Relaxed structures from a DFT study of trimethyl(pyrrolidino)silane adsorbed on Si(100)-(2×1), with one H on each dimer atom

They can include metastable forms and reference structures, such as a clean host or a free molecule. Learned potentials proposed many of the starting structures, and made any amorphous part.

A slab (C7H41NSi57), relaxed in r2SCAN+rVV10 with the first 32 atoms held:
106
Lattice="10.8715 0 0 0 10.8715 0 0 0 34" pbc="T T F"
H 0.806 0.806 5.006
H 6.239 0.804 5
H 1.912 1.912 5.006
H 7.35 1.914 5
H 3.524 3.524 5.006
H 8.957 3.522 5
H 4.63 4.63 5.006
H 10.068 4.632 5
H 0.804 6.239 5
H 6.242 6.242 5.006
H 7.348 7.348 5.006
H 1.914 7.35 5
H 3.522 8.957 5
H 8.959 8.959 5.006
H 4.632 10.068 5
H 10.066 10.066 5.006
Si 0 0 5.928
Si 5.436 0 5.928
Si 2.718 2.718 5.928
Si 8.154 2.718 5.928
Si 0 5.436 5.928
Si 5.436 5.436 5.928
Si 2.718 8.154 5.928
Si 8.154 8.154 5.928
Si 4.077 1.359 7.287
Si 9.513 1.359 7.287
Si 1.359 4.077 7.287
Si 6.795 4.077 7.287
Si 4.077 6.795 7.287
Si 9.513 6.795 7.287
Si 1.359 9.513 7.287
Si 6.795 9.513 7.287
Si 8.13 0.026 8.642
Si 5.459 2.694 8.643
Si 10.848 2.741 8.645
Si 8.178 5.412 8.645
Si 2.696 5.458 8.643
Si 0.023 8.13 8.643
Si 5.413 8.177 8.644
Si 2.741 10.849 8.645
Si 1.359 1.36 9.921
Si 4.077 4.075 9.918
Si 6.795 6.794 9.919
Si 9.512 9.515 9.912
Si 6.796 1.361 10.085
Si 9.513 4.076 10.087
Si 1.358 6.793 10.082
Si 4.078 9.513 10.085
Si 2.718 2.721 11.237
Si 5.44 5.429 11.234
Si 8.153 8.16 11.227
Si 10.87 10.869 11.232
Si 5.438 0.003 11.485
Si 8.153 2.718 11.491
Si 0.001 5.435 11.486
Si 2.717 8.151 11.481
Si 9.587 1.277 12.727
Si 4.005 1.439 12.726
Si 1.435 4.001 12.734
Si 6.723 4.157 12.737
Si 4.151 6.713 12.716
Si 9.433 6.875 12.715
Si 6.87 9.438 12.725
Si 1.282 9.585 12.723
Si 2.217 0.501 13.938
Si 0.512 2.198 13.938
Si 7.652 5.954 13.946
Si 5.936 7.645 13.932
Si 10.364 8.657 13.942
Si 8.66 10.36 13.95
Si 4.93 3.228 13.953
Si 3.227 4.931 13.951
H 2.59 0.124 15.335
H 0.138 2.55 15.336
H 5.298 2.847 15.349
H 2.855 5.318 15.345
H 8.076 5.623 15.34
H 5.526 8.027 15.316
H 10.746 8.273 15.335
H 8.281 10.736 15.345
H 8.365 3.213 15.79
H 0.03 5.065 16.278
H 7.524 8.143 16.588
H 6.338 5.53 16.84
C 8.376 2.954 16.853
H 8.911 2.006 16.96
H 7.341 2.781 17.161
H 0.682 3.822 17.349
C 0.033 4.7 17.309
H 9.643 7.249 17.279
C 7.629 8.005 17.669
N 8.242 5.733 17.76
C 6.779 5.774 17.822
H 5.481 7.542 17.819
Si 9.177 4.288 17.893
H 0.489 5.471 17.935
C 8.801 7.073 17.954
H 7.747 8.989 18.125
C 6.442 7.215 18.216
H 6.373 5.053 18.541
H 9.164 7.228 18.983
H 6.409 7.308 19.305
H 9.861 2.758 19.742
C 9.262 3.669 19.662
H 8.266 3.442 20.05
H 9.709 4.418 20.32

A slab (C7H41NSi57), relaxed in r2SCAN+rVV10 with the first 32 atoms held:
106
Lattice="10.8715 0 0 0 10.8715 0 0 0 34" pbc="T T F"
H 0.806 0.806 5.006
H 6.239 0.804 5
H 1.912 1.912 5.006
H 7.35 1.914 5
H 3.524 3.524 5.006
H 8.957 3.522 5
H 4.63 4.63 5.006
H 10.068 4.632 5
H 0.804 6.239 5
H 6.242 6.242 5.006
H 7.348 7.348 5.006
H 1.914 7.35 5
H 3.522 8.957 5
H 8.959 8.959 5.006
H 4.632 10.068 5
H 10.066 10.066 5.006
Si 0 0 5.928
Si 5.436 0 5.928
Si 2.718 2.718 5.928
Si 8.154 2.718 5.928
Si 0 5.436 5.928
Si 5.436 5.436 5.928
Si 2.718 8.154 5.928
Si 8.154 8.154 5.928
Si 4.077 1.359 7.287
Si 9.513 1.359 7.287
Si 1.359 4.077 7.287
Si 6.795 4.077 7.287
Si 4.077 6.795 7.287
Si 9.513 6.795 7.287
Si 1.359 9.513 7.287
Si 6.795 9.513 7.287
Si 8.131 0.023 8.645
Si 5.459 2.696 8.644
Si 10.849 2.742 8.642
Si 8.176 5.414 8.643
Si 2.694 5.46 8.645
Si 0.023 8.131 8.645
Si 5.413 8.178 8.643
Si 2.742 10.846 8.642
Si 1.359 1.357 9.912
Si 4.077 4.078 9.918
Si 6.795 6.797 9.917
Si 9.513 9.512 9.921
Si 6.795 1.359 10.084
Si 9.514 4.08 10.082
Si 1.359 6.796 10.087
Si 4.076 9.51 10.085
Si 0.002 0.004 11.232
Si 2.719 2.712 11.227
Si 5.432 5.444 11.232
Si 8.154 8.151 11.238
Si 8.156 2.722 11.479
Si 0 5.437 11.487
Si 2.718 8.154 11.491
Si 5.434 10.869 11.484
Si 9.59 1.288 12.722
Si 4.002 1.433 12.724
Si 1.44 3.996 12.715
Si 6.722 4.161 12.712
Si 4.149 6.715 12.737
Si 9.437 6.871 12.736
Si 6.867 9.433 12.726
Si 1.285 9.596 12.727
Si 0.508 2.216 13.943
Si 4.94 3.226 13.928
Si 3.222 4.915 13.944
Si 10.359 8.677 13.937
Si 8.654 10.373 13.936
Si 2.212 0.512 13.951
Si 7.644 5.941 13.951
Si 5.941 7.645 13.952
H 2.59 0.136 15.346
H 0.126 2.6 15.336
H 5.354 2.845 15.31
H 2.799 5.24 15.339
H 8.012 5.551 15.345
H 5.57 8.026 15.348
H 10.732 8.329 15.336
H 8.281 10.749 15.334
H 2.525 7.643 15.826
H 0.046 5.688 16.056
H 3.435 2.71 16.621
H 4.505 5.407 16.852
C 2.421 7.875 16.89
H 1.842 8.798 16.974
C 10.814 6.008 17.097
H 10.114 6.846 17.12
H 1.283 3.502 17.33
H 3.42 8.079 17.283
C 3.338 2.857 17.701
H 10.357 5.187 17.654
H 5.461 3.434 17.81
N 2.612 5.096 17.76
C 4.075 5.135 17.83
Si 1.593 6.487 17.835
C 2.125 3.734 17.989
H 3.276 1.875 18.172
C 4.49 3.712 18.223
H 4.439 5.873 18.555
H 1.786 3.58 19.026
H 4.549 3.626 19.311
C 1.313 7.062 19.598
H 0.662 7.94 19.634
H 2.254 7.33 20.084
H 0.843 6.279 20.198

A slab (C7H41NSi57), relaxed in r2SCAN+rVV10 with the first 32 atoms held:
106
Lattice="10.8715 0 0 0 10.8715 0 0 0 34" pbc="T T F"
H 0.806 0.806 5.006
H 6.239 0.804 5
H 1.912 1.912 5.006
H 7.35 1.914 5
H 3.524 3.524 5.006
H 8.957 3.522 5
H 4.63 4.63 5.006
H 10.068 4.632 5
H 0.804 6.239 5
H 6.242 6.242 5.006
H 7.348 7.348 5.006
H 1.914 7.35 5
H 3.522 8.957 5
H 8.959 8.959 5.006
H 4.632 10.068 5
H 10.066 10.066 5.006
Si 0 0 5.928
Si 5.436 0 5.928
Si 2.718 2.718 5.928
Si 8.154 2.718 5.928
Si 0 5.436 5.928
Si 5.436 5.436 5.928
Si 2.718 8.154 5.928
Si 8.154 8.154 5.928
Si 4.077 1.359 7.287
Si 9.513 1.359 7.287
Si 1.359 4.077 7.287
Si 6.795 4.077 7.287
Si 4.077 6.795 7.287
Si 9.513 6.795 7.287
Si 1.359 9.513 7.287
Si 6.795 9.513 7.287
Si 8.13 0.026 8.642
Si 5.459 2.694 8.643
Si 10.849 2.741 8.645
Si 8.178 5.413 8.644
Si 2.696 5.458 8.643
Si 0.023 8.13 8.642
Si 5.413 8.177 8.644
Si 2.741 10.85 8.645
Si 1.36 1.361 9.92
Si 4.077 4.075 9.917
Si 6.795 6.795 9.918
Si 9.512 9.515 9.911
Si 6.796 1.362 10.084
Si 9.513 4.076 10.087
Si 1.358 6.792 10.082
Si 4.078 9.514 10.084
Si 2.718 2.722 11.238
Si 5.44 5.429 11.232
Si 8.153 8.161 11.227
Si -0.001 10.869 11.23
Si 5.438 0.004 11.484
Si 8.154 2.719 11.49
Si 0.001 5.435 11.487
Si 2.716 8.151 11.479
Si 9.588 1.277 12.724
Si 4.005 1.439 12.726
Si 1.435 4.001 12.736
Si 6.723 4.157 12.735
Si 4.15 6.712 12.712
Si 9.433 6.877 12.714
Si 6.871 9.44 12.724
Si 1.283 9.585 12.72
Si 2.217 0.5 13.936
Si 0.512 2.196 13.937
Si 7.65 5.957 13.942
Si 5.933 7.646 13.928
Si 10.365 8.658 13.94
Si 8.661 10.362 13.949
Si 4.931 3.228 13.952
Si 3.229 4.932 13.95
H 2.59 0.123 15.333
H 0.135 2.542 15.335
H 5.303 2.848 15.348
H 2.861 5.322 15.344
H 8.072 5.633 15.337
H 5.521 8.026 15.311
H 10.752 8.275 15.332
H 8.285 10.743 15.343
H 8.353 3.254 15.837
H 10.86 5.171 16.079
H 7.522 8.203 16.556
C 8.432 3.037 16.905
H 6.381 5.553 16.88
H 8.982 2.099 17.014
H 0.754 3.991 17.146
C 0.077 4.848 17.12
H 7.42 2.866 17.283
H 9.666 7.375 17.258
C 7.635 8.087 17.639
H 0.554 5.656 17.68
N 8.3 5.832 17.745
Si 9.279 4.415 17.845
C 6.837 5.837 17.843
H 5.498 7.574 17.809
C 8.827 7.185 17.932
H 7.732 9.081 18.078
C 6.47 7.279 18.207
H 6.466 5.127 18.592
H 9.184 7.356 18.961
H 6.439 7.394 19.294
C 9.517 3.849 19.618
H 10.152 2.962 19.675
H 8.56 3.599 20.084
H 9.984 4.63 20.223
